Relaxed point defects in Cd2As2Te (P2221)

Each is one defect in a periodic cell, named by the atoms that it adds and removes. Nearby atoms may have rearranged, and its site needn't be the most stable one. Unless it was free, the lattice is the bulk crystal's, which may come from another functional.

One Cd vacancy (As24Cd23Te12), relaxed in r2SCAN:
59
Lattice="8.2887 -6.4189 0 8.2887 6.4189 0 16.5775 0 17.2834" pbc="T T T"
Cd 6.164 -3.209 0
Cd 2.675 0.035 0.043
As 15.503 0.838 0.794
As 7.304 1.083 0.773
Te 12.343 -2.255 1.031
Te 4.162 -1.835 1.495
As 9.388 0.804 1.934
As 9.319 -5.584 1.996
Cd 5.719 0.2 2.718
Cd 10.222 -3.218 2.824
Cd 14.05 0.056 2.817
Cd 10.275 3.167 2.791
As 9.4 -0.885 3.807
As 17.66 -0.908 3.794
Te 12.428 1.806 4.244
Te 12.425 -4.469 4.268
As 7.194 -0.857 4.765
As 15.499 -0.932 4.855
Cd 14.572 3.196 5.647
Cd 19.305 0.016 5.717
Cd 14.538 -3.263 5.804
Cd 10.997 -0.042 5.789
As 15.493 0.863 6.64
As 15.497 -5.616 6.664
Te 20.701 -1.959 7.132
Te 12.463 -1.887 7.266
As 9.366 0.843 7.738
As 17.662 0.863 7.691
Cd 18.564 -3.209 8.642
Cd 22.169 -0.089 8.623
Cd 18.563 3.209 8.642
Cd 13.88 0.089 8.66
As 17.655 -0.843 9.546
As 17.662 5.556 9.593
Te 20.752 1.887 10.017
Te 12.412 1.959 10.151
As 23.782 -0.863 10.644
As 15.497 -0.803 10.619
Cd 19.286 0.042 11.495
Cd 22.826 3.263 11.479
Cd 22.861 -3.196 11.636
Cd 27.594 -0.016 11.566
As 23.788 0.932 12.428
As 15.483 0.857 12.519
Te 20.716 -1.806 13.039
Te 20.714 4.469 13.015
As 17.688 0.885 13.476
As 25.948 0.908 13.489
Cd 18.564 -3.167 14.493
Cd 22.338 -0.056 14.467
Cd 18.51 3.218 14.459
Cd 22.296 6.219 14.566
As 17.677 -0.804 15.349
As 25.896 -0.835 15.288
Te 29.028 1.835 15.789
Te 20.632 2.255 16.253
As 23.792 -0.838 16.49
As 23.881 5.336 16.511
Cd 27.541 -0.035 17.241
